Relaxed structures from a DFT study of interstitial C next to interstitial O in Si (Fd-3m)

They can include metastable forms and reference structures, such as a clean host or a free molecule. Learned potentials proposed many of the starting structures, and made any amorphous part.

A periodic cell (COSi256, charge +1, net moment 1 μB), relaxed in HSE06:
258
Lattice="-10.8781 10.8781 10.8781 10.8781 -10.8781 10.8781 10.8781 10.8781 -10.8781" pbc="T T T"
Si 12.226 9.519 -6.83
Si 9.488 12.246 -6.833
Si 6.792 14.962 -6.792
Si 13.582 8.143 -5.486
Si 8.138 8.157 -5.458
Si 10.837 10.876 -5.498
Si 5.433 5.476 -5.389
Si 5.446 16.297 -5.396
Si 9.528 4.089 -4.061
Si 6.802 6.826 -4.051
Si 12.23 6.792 -4.113
Si 9.489 9.527 -4.12
Si 6.796 12.239 -4.081
Si 4.073 14.943 -4.055
Si 4.081 4.109 -4.033
Si 13.578 5.39 -2.786
Si 10.828 8.14 -2.785
Si 5.441 2.729 -2.696
Si 10.884 2.723 -2.707
Si 8.161 5.445 -2.707
Si 2.711 5.461 -2.694
Si 5.435 8.177 -2.705
Si 8.158 10.879 -2.725
Si 5.439 13.586 -2.708
Si 2.708 16.305 -2.703
Si 14.978 6.719 -1.474
Si 12.158 9.54 -1.474
Si 14.966 1.363 -1.356
Si 20.385 1.362 -1.352
Si 12.247 4.084 -1.358
Si 9.523 6.809 -1.358
Si 6.801 9.528 -1.356
Si 4.075 12.229 -1.357
Si 6.801 14.946 -1.352
Si 4.078 1.365 -1.347
Si 9.528 1.366 -1.347
Si 1.35 4.091 -1.35
Si 6.805 4.089 -1.347
Si 4.078 6.815 -1.346
Si 4.072 17.667 -1.35
Si 1.35 20.39 -1.35
Si 5.448 0.009 0.005
Si 10.889 0.002 0.004
Si 16.313 -0.001 0.002
Si 21.746 0.001 0.001
Si 2.714 2.729 0.003
Si 13.605 2.724 0
Si 19.026 2.726 0.002
Si 8.19 2.751 0.005
Si 16.31 5.441 -0.008
Si 5.441 5.45 0.004
Si 10.949 5.51 -0.004
Si 2.712 8.17 0.003
Si 8.163 8.166 0
Si 5.438 10.875 0.002
Si 10.88 10.872 -0.008
Si 2.712 13.587 -0.002
Si 8.164 13.588 0.002
Si 5.439 16.308 0.001
Si 2.71 19.028 0.004
Si 12.351 6.913 1.347
Si 14.957 -1.361 1.361
Si 1.351 1.366 1.353
Si 6.818 1.379 1.354
Si 12.246 1.366 1.361
Si 17.663 1.365 1.354
Si 4.077 4.089 1.357
Si 9.566 4.128 1.353
Si 14.961 4.085 1.36
Si 1.35 6.812 1.358
Si 6.804 6.807 1.361
Si 4.078 9.519 1.361
Si 9.523 9.522 1.36
Si 1.353 12.231 1.361
Si 6.804 12.225 1.354
Si 4.076 14.945 1.352
Si 1.341 17.659 1.352
Si 2.715 0.003 2.703
Si 8.169 0.007 2.707
Si 13.602 0.002 2.718
Si 19.016 -0.001 2.701
Si -0.011 2.728 2.708
Si 5.446 2.731 2.707
Si 10.893 2.737 2.713
Si 16.314 2.723 2.725
Si 2.715 5.452 2.709
Si 8.176 5.455 2.713
Si 13.625 5.468 2.717
Si -0.013 8.164 2.722
Si 5.441 8.163 2.718
Si 10.906 8.186 2.717
Si 2.714 10.87 2.718
Si 8.162 10.875 2.725
Si -0.001 13.592 2.723
Si 5.437 13.577 2.701
Si 2.714 16.307 2.703
Si -0.011 19.032 2.703
Si -2.635 10.874 2.843
Si 6.806 14.928 4.045
Si 4.079 17.665 4.048
Si 14.956 -4.082 4.085
Si 6.805 -1.361 4.053
Si 12.243 -1.361 4.071
Si 17.661 -1.358 4.068
Si 4.077 1.367 4.053
Si 9.528 1.369 4.064
Si 14.952 1.364 4.083
Si 1.352 4.093 4.059
Si 6.808 4.089 4.064
Si 12.246 4.102 4.071
Si -1.365 6.804 4.088
Si 4.078 6.805 4.071
Si 9.541 6.808 4.071
Si 14.955 6.775 4.15
Si 1.356 9.518 4.085
Si 6.803 9.514 4.083
Si 12.214 9.516 4.15
Si 4.081 12.222 4.068
Si 9.522 12.231 4.086
Si 1.361 14.953 4.07
Si -1.365 17.679 4.07
Si -4.015 9.521 4.186
Si -1.298 12.255 4.156
Si -4.062 15.019 4.156
Si 10.878 -5.439 5.438
Si 8.171 -2.723 5.402
Si 13.594 -2.719 5.439
Si 5.436 -0.002 5.4
Si 10.885 0.005 5.421
Si 16.313 0.002 5.438
Si -2.723 2.721 5.437
Si 2.715 2.732 5.402
Si 8.164 2.726 5.419
Si 13.594 2.73 5.439
Si 0 5.439 5.437
Si 5.444 5.447 5.421
Si 10.881 5.442 5.442
Si 2.72 8.156 5.439
Si 8.169 8.155 5.439
Si 5.441 10.874 5.438
Si 2.718 13.577 5.42
Si -0.009 16.308 5.422
Si 5.436 16.276 5.38
Si -2.679 8.143 5.512
Si -5.431 10.887 5.489
Si 0.037 10.873 5.489
Si 10.857 10.886 5.482
Si -2.709 13.608 5.472
Si 6.823 -4.142 6.703
Si 4.065 -1.373 6.732
Si 1.296 1.385 6.703
Si 12.234 -4.077 6.8
Si 9.528 -1.365 6.768
Si 14.954 -1.357 6.798
Si 6.795 1.356 6.756
Si 12.228 1.365 6.796
Si -1.363 4.082 6.797
Si 4.074 4.09 6.768
Si 9.514 4.075 6.796
Si -4.075 6.79 6.833
Si 1.362 6.796 6.8
Si 6.803 6.789 6.796
Si 12.229 6.791 6.821
Si -6.797 9.52 6.831
Si -1.33 9.521 6.845
Si 4.082 9.515 6.798
Si 9.504 9.513 6.823
Si -4.068 12.25 6.832
Si 1.386 12.242 6.827
Si 6.8 12.235 6.797
Si 4.087 14.928 6.758
Si 5.432 -2.813 8.008
Si 2.625 -0.006 8.008
Si 8.158 -5.438 8.148
Si 8.161 0.002 8.104
Si 0.001 2.719 8.148
Si 5.441 2.723 8.105
Si 10.867 -8.152 8.177
Si 10.871 -2.714 8.154
Si 13.591 0.004 8.153
Si 10.854 2.707 8.164
Si -2.713 5.428 8.177
Si 2.725 5.433 8.154
Si 8.145 5.415 8.164
Si 10.865 8.148 8.175
Si -5.439 8.154 8.181
Si 0.022 8.15 8.184
Si 5.442 8.153 8.153
Si -8.164 10.879 8.181
Si -2.711 10.88 8.182
Si 2.737 10.875 8.173
Si 8.146 10.878 8.17
Si 5.44 13.597 8.153
Si 6.83 -1.495 9.329
Si 3.943 1.391 9.329
Si 6.799 -6.794 9.51
Si 9.505 -4.067 9.516
Si 12.231 -1.355 9.513
Si 9.486 1.339 9.527
Si -1.355 1.36 9.51
Si 6.778 4.047 9.527
Si 1.371 4.067 9.516
Si 12.218 4.063 9.525
Si -1.349 6.79 9.528
Si 4.083 6.793 9.513
Si 9.501 6.78 9.525
Si -4.075 9.517 9.531
Si 1.376 9.517 9.532
Si 6.789 9.514 9.521
Si 5.117 -0.322 10.354
Si 2.737 -2.702 10.607
Si 10.865 -5.426 10.88
Si 8.138 -2.703 10.88
Si 10.87 -0.002 10.877
Si 2.735 2.7 10.88
Si 8.09 2.651 10.907
Si 0.013 5.426 10.88
Si 5.437 5.431 10.877
Si 10.848 5.409 10.885
Si -2.711 8.154 10.881
Si 2.731 8.152 10.881
Si 8.148 8.151 10.876
O 3.929 -1.509 11.112
C 5.596 0.157 12.011
Si 9.506 -6.787 12.235
Si 6.786 -4.068 12.235
Si 9.505 -1.34 12.247
Si 1.37 1.348 12.235
Si 9.478 4.04 12.243
Si -1.348 4.067 12.235
Si 4.098 4.066 12.247
Si -4.074 6.79 12.231
Si 1.372 6.789 12.236
Si 6.792 6.793 12.239
Si -6.799 9.518 12.23
Si -1.35 9.517 12.235
Si 9.505 9.516 12.23
Si 6.827 1.389 12.492
Si 4.421 -1.017 12.743
Si 8.148 -5.43 13.603
Si 0.008 2.71 13.603
Si -2.712 5.429 13.586
Si 2.725 5.427 13.6
Si 8.152 5.439 13.601
Si -5.436 8.155 13.581
Si 0.013 8.154 13.587
Si 5.43 8.153 13.596
Si 5.435 2.804 13.721
Si 5.526 -2.781 13.758
Si 2.657 0.087 13.758
Si -1.347 6.791 14.937
Si 1.365 4.075 14.966
Si 4.082 1.425 15.064
Si -2.719 2.717 16.315
Si 2.718 -2.72 16.36
Si 2.703 2.76 16.39
Si 1.35 1.365 17.711
Si -1.357 4.077 17.675

A periodic cell (COSi256), relaxed in HSE06:
258
Lattice="-10.8781 10.8781 10.8781 10.8781 -10.8781 10.8781 10.8781 10.8781 -10.8781" pbc="T T T"
Si 12.224 9.518 -6.833
Si 9.485 12.247 -6.836
Si 13.582 8.143 -5.49
Si 8.138 8.158 -5.457
Si 10.833 10.877 -5.503
Si 5.436 5.484 -5.377
Si 5.443 16.291 -5.386
Si 9.528 4.089 -4.058
Si 12.231 6.793 -4.114
Si 9.49 9.527 -4.12
Si 6.796 12.239 -4.081
Si 4.079 4.108 -4.034
Si 6.802 6.832 -4.043
Si 4.073 14.937 -4.048
Si 13.582 5.394 -2.784
Si 10.833 8.143 -2.784
Si 5.442 2.728 -2.699
Si 10.887 2.725 -2.704
Si 8.164 5.448 -2.704
Si 2.71 5.46 -2.695
Si 5.436 8.182 -2.7
Si 8.16 10.881 -2.725
Si 5.438 13.581 -2.703
Si 2.705 16.301 -2.7
Si 14.981 6.727 -1.477
Si 12.166 9.543 -1.477
Si 14.97 1.365 -1.353
Si 20.384 1.364 -1.353
Si 12.25 4.088 -1.357
Si 9.527 6.811 -1.357
Si 6.803 9.531 -1.353
Si 4.073 12.226 -1.354
Si 6.803 14.945 -1.353
Si 4.072 17.667 -1.351
Si 1.35 20.39 -1.351
Si 4.077 1.365 -1.349
Si 9.528 1.366 -1.348
Si 1.346 4.095 -1.348
Si 6.805 4.09 -1.348
Si 4.076 6.817 -1.346
Si 5.448 0.009 0.003
Si 10.89 0.002 0.003
Si 16.313 -0.001 0.005
Si 21.746 0 0
Si 2.713 2.73 0.001
Si 13.608 2.728 0.002
Si 8.192 2.753 0.005
Si 5.441 5.452 0.003
Si 10.956 5.517 0.002
Si 2.709 8.171 0.002
Si 8.166 8.169 0.002
Si 5.438 10.875 0.005
Si 2.708 13.584 0
Si 5.439 16.307 0
Si 2.708 19.026 0.003
Si 12.361 6.922 1.348
Si 4.075 14.943 1.35
Si 14.957 -1.363 1.361
Si 1.349 1.366 1.352
Si 6.818 1.38 1.353
Si 12.248 1.367 1.359
Si 17.663 1.367 1.354
Si 4.077 4.091 1.355
Si 9.569 4.131 1.352
Si 14.962 4.091 1.361
Si 1.345 6.815 1.359
Si 6.806 6.809 1.359
Si 4.076 9.519 1.361
Si 9.53 9.524 1.361
Si 1.347 12.23 1.362
Si 6.806 12.224 1.354
Si 1.338 17.656 1.351
Si 2.715 0.004 2.701
Si 8.17 0.006 2.706
Si 13.603 0.002 2.717
Si 19.013 -0.001 2.699
Si -0.013 2.73 2.706
Si 5.445 2.731 2.706
Si 10.894 2.738 2.712
Si 16.314 2.727 2.725
Si 2.713 5.454 2.707
Si 8.176 5.456 2.712
Si 13.628 5.472 2.722
Si -0.021 8.17 2.717
Si 5.441 8.165 2.717
Si 10.911 8.189 2.722
Si 2.71 10.869 2.718
Si 8.166 10.875 2.725
Si -0.004 13.589 2.73
Si 5.438 13.575 2.699
Si -2.729 16.313 2.73
Si 2.714 16.305 2.702
Si -0.012 19.031 2.702
Si -2.63 10.901 2.839
Si 6.807 14.924 4.042
Si 4.079 17.663 4.045
Si 14.956 -4.087 4.086
Si 6.806 -1.362 4.052
Si 12.246 -1.361 4.069
Si 17.661 -1.359 4.067
Si 4.077 1.367 4.052
Si 9.529 1.369 4.062
Si 14.953 1.366 4.082
Si -4.086 4.089 4.087
Si 1.351 4.094 4.058
Si 6.808 4.09 4.062
Si 12.247 4.103 4.071
Si -1.368 6.808 4.088
Si 4.077 6.807 4.069
Si 9.542 6.809 4.071
Si 1.352 9.518 4.086
Si 6.804 9.514 4.082
Si 4.08 12.222 4.067
Si 1.361 14.952 4.07
Si -1.365 17.678 4.07
Si 14.96 6.77 4.162
Si -4.016 9.523 4.163
Si 12.209 9.521 4.162
Si -1.291 12.25 4.171
Si -4.068 15.027 4.171
Si 8.172 -2.725 5.401
Si 13.595 -2.721 5.438
Si 5.437 -0.002 5.399
Si 10.888 0.003 5.417
Si 16.313 0.002 5.438
Si -2.723 2.723 5.435
Si 2.714 2.733 5.401
Si 8.164 2.725 5.416
Si 13.593 2.73 5.44
Si -0.002 5.442 5.435
Si 5.442 5.449 5.417
Si 10.88 5.442 5.443
Si 2.718 8.156 5.438
Si 8.168 8.154 5.44
Si 5.441 10.874 5.438
Si 2.719 13.578 5.421
Si -0.009 16.309 5.423
Si 5.438 16.273 5.375
Si -2.688 8.153 5.503
Si 13.594 8.155 5.484
Si -5.431 10.887 5.474
Si 0.044 10.875 5.501
Si 10.852 10.883 5.492
Si -2.707 13.61 5.474
Si 6.82 -4.145 6.698
Si 4.063 -1.376 6.726
Si 1.293 1.382 6.697
Si 9.52 -6.799 6.797
Si 12.232 -4.076 6.801
Si 9.53 -1.363 6.765
Si 14.953 -1.357 6.798
Si 6.796 1.357 6.753
Si 12.226 1.365 6.796
Si -1.36 4.082 6.798
Si 4.076 4.091 6.765
Si 9.513 4.074 6.795
Si -4.073 6.792 6.831
Si 1.362 6.793 6.801
Si 6.803 6.787 6.796
Si 12.229 6.79 6.824
Si -6.795 9.523 6.824
Si -1.331 9.518 6.844
Si 4.082 9.514 6.798
Si 9.498 9.512 6.83
Si -4.07 12.247 6.826
Si 1.393 12.242 6.834
Si 6.8 12.236 6.797
Si 4.088 14.93 6.758
Si 5.436 -2.813 7.996
Si 2.626 -0.003 7.996
Si 8.158 -5.434 8.147
Si 8.16 -0.003 8.098
Si 0.005 2.719 8.147
Si 5.435 2.721 8.098
Si 10.868 -8.151 8.175
Si 10.867 -2.714 8.155
Si 13.589 0.003 8.152
Si 10.848 2.702 8.166
Si -2.712 5.43 8.175
Si 2.725 5.428 8.155
Si 8.141 5.41 8.166
Si 0.021 8.149 8.183
Si 10.862 8.145 8.178
Si -5.44 8.154 8.178
Si 5.441 8.151 8.152
Si -8.163 10.877 8.178
Si -2.712 10.881 8.179
Si 2.743 10.875 8.178
Si 8.142 10.877 8.175
Si 5.441 13.599 8.153
Si 6.81 -1.481 9.316
Si 3.958 1.37 9.315
Si 6.798 -6.79 9.51
Si 9.493 -4.056 9.523
Si 12.227 -1.354 9.513
Si 9.475 1.339 9.527
Si -1.351 1.359 9.51
Si 6.778 4.036 9.528
Si 1.383 4.054 9.523
Si 12.214 4.06 9.527
Si -1.345 6.785 9.53
Si 4.085 6.788 9.513
Si 9.498 6.775 9.527
Si -4.074 9.516 9.529
Si 1.377 9.516 9.532
Si 6.786 9.513 9.524
Si 5.146 -0.293 10.397
Si 2.752 -2.686 10.612
Si 8.148 -8.149 10.879
Si 5.435 -5.429 10.871
Si 10.858 -5.42 10.878
Si 8.118 -2.684 10.874
Si 0.01 -0.004 10.871
Si 10.863 -0.002 10.877
Si 8.075 2.636 10.922
Si -2.711 2.71 10.879
Si 2.755 2.679 10.874
Si 0.019 5.42 10.878
Si 5.436 5.424 10.877
Si 10.841 5.402 10.891
Si 2.732 8.148 10.88
Si 8.145 8.147 10.878
Si -2.709 8.152 10.879
O 3.932 -1.507 11.109
C 5.592 0.154 12.033
Si 9.503 -6.783 12.236
Si 6.778 -4.053 12.241
Si 9.491 -1.334 12.248
Si 1.386 1.339 12.241
Si 9.469 4.03 12.247
Si -1.344 4.064 12.236
Si 4.105 4.053 12.248
Si -4.073 6.789 12.23
Si 1.376 6.784 12.237
Si 6.791 6.787 12.24
Si -6.8 9.518 12.229
Si -1.349 9.516 12.233
Si 9.503 9.515 12.228
Si 6.807 1.368 12.498
Si 4.442 -0.997 12.73
Si 8.143 -5.422 13.598
Si 0.017 2.704 13.598
Si -2.709 5.426 13.584
Si 2.73 5.418 13.595
Si 5.43 8.15 13.596
Si -5.435 8.154 13.579
Si 0.015 8.152 13.585
Si 5.461 2.809 13.717
Si 5.496 -2.777 13.751
Si 2.661 0.057 13.751
Si -1.346 6.79 14.936
Si -1.351 1.353 14.965
Si 4.084 1.423 15.041
Si 1.368 4.071 14.966
Si -2.716 2.716 16.313
Si 0.002 5.437 16.313
Si 2.713 2.751 16.38
Si 1.352 1.367 17.709

A periodic cell (COSi256, charge +1, net moment 1 μB), relaxed in DD-r2SCAN (8.5% exact exchange):
258
Lattice="-10.8755 10.8755 10.8755 10.8755 -10.8755 10.8755 10.8755 10.8755 -10.8755" pbc="T T T"
Si 12.222 9.516 -6.828
Si 9.486 12.243 -6.83
Si 6.79 14.959 -6.79
Si 13.578 8.141 -5.484
Si 8.136 8.155 -5.457
Si 10.835 10.873 -5.495
Si 5.432 5.475 -5.387
Si 5.445 16.293 -5.394
Si 9.526 4.088 -4.059
Si 6.8 6.824 -4.05
Si 12.227 6.79 -4.112
Si 9.486 9.524 -4.118
Si 6.794 12.236 -4.079
Si 4.072 14.94 -4.054
Si 4.08 4.108 -4.032
Si 13.575 5.389 -2.784
Si 10.826 8.138 -2.784
Si 5.439 2.728 -2.694
Si 10.881 2.722 -2.706
Si 8.159 5.444 -2.706
Si 2.71 5.46 -2.693
Si 5.434 8.175 -2.704
Si 8.156 10.877 -2.724
Si 5.437 13.583 -2.707
Si 2.708 16.301 -2.702
Si 14.973 6.719 -1.473
Si 12.156 9.536 -1.473
Si 14.962 1.363 -1.355
Si 20.379 1.362 -1.351
Si 12.245 4.083 -1.357
Si 9.52 6.808 -1.357
Si 6.8 9.525 -1.355
Si 4.074 12.226 -1.356
Si 6.799 14.942 -1.351
Si 4.076 1.365 -1.346
Si 9.526 1.366 -1.346
Si 1.349 4.09 -1.349
Si 6.803 4.089 -1.346
Si 4.077 6.814 -1.345
Si 4.071 17.663 -1.349
Si 1.349 20.385 -1.349
Si 5.446 0.009 0.005
Si 10.886 0.002 0.005
Si 16.309 -0.001 0.002
Si 21.741 0.001 0.002
Si 2.713 2.728 0.004
Si 13.602 2.724 0.001
Si 19.022 2.725 0.002
Si 8.188 2.751 0.006
Si 5.439 5.449 0.005
Si 16.306 5.441 -0.007
Si 10.946 5.509 -0.003
Si 2.711 8.168 0.003
Si 8.161 8.165 0.001
Si 5.436 10.872 0.002
Si 10.878 10.869 -0.007
Si 2.711 13.584 -0.001
Si 8.163 13.584 0.002
Si 5.438 16.304 0.002
Si 2.709 19.023 0.004
Si 12.349 6.912 1.348
Si 14.954 -1.361 1.361
Si 1.35 1.365 1.353
Si 6.816 1.379 1.354
Si 12.243 1.366 1.361
Si 17.659 1.365 1.354
Si 4.076 4.089 1.357
Si 9.564 4.127 1.354
Si 14.957 4.084 1.361
Si 1.349 6.81 1.358
Si 6.803 6.806 1.361
Si 4.077 9.516 1.361
Si 9.521 9.52 1.361
Si 1.353 12.228 1.361
Si 6.802 12.222 1.354
Si 4.075 14.941 1.352
Si 1.341 17.654 1.352
Si 2.714 0.003 2.703
Si 8.167 0.007 2.707
Si 13.599 0.002 2.718
Si 19.011 -0.001 2.701
Si -0.012 2.727 2.708
Si 5.444 2.73 2.707
Si 10.89 2.737 2.713
Si 16.31 2.723 2.724
Si 2.714 5.451 2.709
Si 8.174 5.453 2.713
Si 13.621 5.466 2.717
Si -0.013 8.163 2.722
Si 5.44 8.161 2.718
Si 10.904 8.184 2.717
Si 2.713 10.867 2.717
Si 8.16 10.873 2.724
Si -0.001 13.588 2.723
Si 5.436 13.574 2.701
Si 2.713 16.303 2.703
Si -0.011 19.027 2.703
Si -2.635 10.872 2.844
Si 6.805 14.925 4.046
Si 4.078 17.661 4.048
Si 14.952 -4.081 4.085
Si 6.803 -1.361 4.053
Si 12.241 -1.36 4.071
Si 17.657 -1.357 4.068
Si 4.076 1.366 4.053
Si 9.525 1.369 4.063
Si 14.949 1.364 4.083
Si 1.351 4.092 4.059
Si 6.806 4.088 4.063
Si 12.243 4.101 4.071
Si -1.365 6.803 4.087
Si 4.077 6.803 4.071
Si 9.538 6.806 4.071
Si 14.951 6.774 4.149
Si 1.356 9.515 4.085
Si 6.801 9.512 4.083
Si 12.211 9.514 4.149
Si 4.08 12.22 4.068
Si 9.52 12.228 4.086
Si 1.36 14.949 4.069
Si -1.365 17.674 4.07
Si -4.015 9.519 4.186
Si -1.299 12.253 4.156
Si -4.061 15.015 4.156
Si 10.875 -5.438 5.437
Si 8.169 -2.723 5.402
Si 13.591 -2.718 5.438
Si 5.435 -0.002 5.399
Si 10.883 0.005 5.42
Si 16.309 0.002 5.438
Si -2.722 2.72 5.436
Si 2.714 2.731 5.402
Si 8.162 2.725 5.418
Si 13.591 2.729 5.438
Si -0.001 5.438 5.437
Si 5.442 5.446 5.42
Si 10.878 5.441 5.442
Si 2.719 8.154 5.438
Si 8.166 8.153 5.438
Si 5.439 10.872 5.438
Si 2.717 13.574 5.419
Si -0.009 16.305 5.421
Si 5.435 16.273 5.38
Si -2.679 8.141 5.511
Si 13.593 8.156 5.481
Si -5.43 10.884 5.489
Si 0.036 10.87 5.488
Si 10.855 10.883 5.482
Si -2.709 13.605 5.472
Si 6.821 -4.14 6.704
Si 4.064 -1.373 6.73
Si 1.297 1.384 6.704
Si 12.231 -4.076 6.799
Si 9.526 -1.365 6.767
Si 14.95 -1.356 6.797
Si 6.793 1.356 6.755
Si 12.225 1.364 6.795
Si -1.362 4.081 6.796
Si 4.073 4.089 6.767
Si 9.511 4.074 6.795
Si -4.074 6.788 6.833
Si 1.361 6.794 6.799
Si 6.801 6.787 6.795
Si 12.226 6.789 6.82
Si -6.796 9.518 6.83
Si -1.33 9.518 6.844
Si 4.081 9.513 6.797
Si 9.501 9.51 6.822
Si -4.067 12.247 6.832
Si 1.385 12.239 6.825
Si 6.798 12.232 6.796
Si 4.086 14.925 6.757
Si 5.43 -2.811 8.008
Si 2.626 -0.007 8.008
Si 8.155 -5.437 8.147
Si 8.159 0.002 8.103
Si 0.001 2.718 8.147
Si 5.439 2.722 8.103
Si 10.864 -8.15 8.175
Si 10.868 -2.713 8.153
Si 13.588 0.004 8.152
Si 10.851 2.706 8.163
Si -2.713 5.427 8.175
Si 2.724 5.431 8.153
Si 8.143 5.414 8.163
Si 0.021 8.148 8.182
Si 10.863 8.146 8.174
Si -5.438 8.152 8.18
Si 5.441 8.151 8.152
Si -8.162 10.876 8.18
Si -2.71 10.878 8.181
Si 2.736 10.872 8.171
Si 8.145 10.876 8.169
Si 5.438 13.594 8.151
Si 6.827 -1.492 9.329
Si 3.946 1.39 9.329
Si 6.797 -6.792 9.509
Si 9.502 -4.066 9.515
Si 12.228 -1.355 9.512
Si 9.483 1.339 9.525
Si -1.354 1.359 9.509
Si 6.776 4.046 9.525
Si 1.371 4.065 9.515
Si 12.215 4.062 9.523
Si -1.348 6.788 9.527
Si 4.082 6.791 9.512
Si 9.499 6.778 9.523
Si -4.074 9.515 9.53
Si 1.375 9.515 9.53
Si 6.788 9.512 9.52
Si 5.118 -0.319 10.353
Si 2.736 -2.701 10.606
Si 10.862 -5.424 10.878
Si 8.135 -2.701 10.878
Si 10.867 -0.002 10.875
Si 8.087 2.65 10.905
Si 2.736 2.698 10.878
Si 0.013 5.425 10.878
Si 5.435 5.43 10.875
Si 10.845 5.408 10.883
Si 2.73 8.15 10.879
Si 8.146 8.149 10.874
Si -2.71 8.151 10.879
O 3.929 -1.508 11.106
C 5.594 0.156 12.009
Si 9.503 -6.785 12.233
Si 6.783 -4.066 12.233
Si 9.502 -1.34 12.245
Si 1.372 1.346 12.233
Si 9.475 4.038 12.241
Si -1.348 4.066 12.233
Si 4.098 4.065 12.245
Si -4.073 6.788 12.229
Si 1.372 6.787 12.234
Si 6.79 6.791 12.237
Si -6.798 9.516 12.228
Si -1.35 9.515 12.232
Si 9.503 9.514 12.227
Si 6.824 1.386 12.489
Si 4.419 -1.018 12.736
Si 8.145 -5.428 13.6
Si 0.009 2.708 13.6
Si -2.711 5.427 13.583
Si 2.724 5.425 13.598
Si 8.15 5.437 13.598
Si -5.435 8.153 13.578
Si 0.013 8.152 13.585
Si 5.429 8.151 13.593
Si 5.434 2.803 13.719
Si 5.521 -2.779 13.753
Si 2.658 0.084 13.753
Si -1.347 6.79 14.934
Si 1.364 4.074 14.963
Si 4.081 1.424 15.061
Si -2.718 2.716 16.312
Si 2.702 2.759 16.387
Si 1.349 1.364 17.708
Si -1.357 4.076 17.672
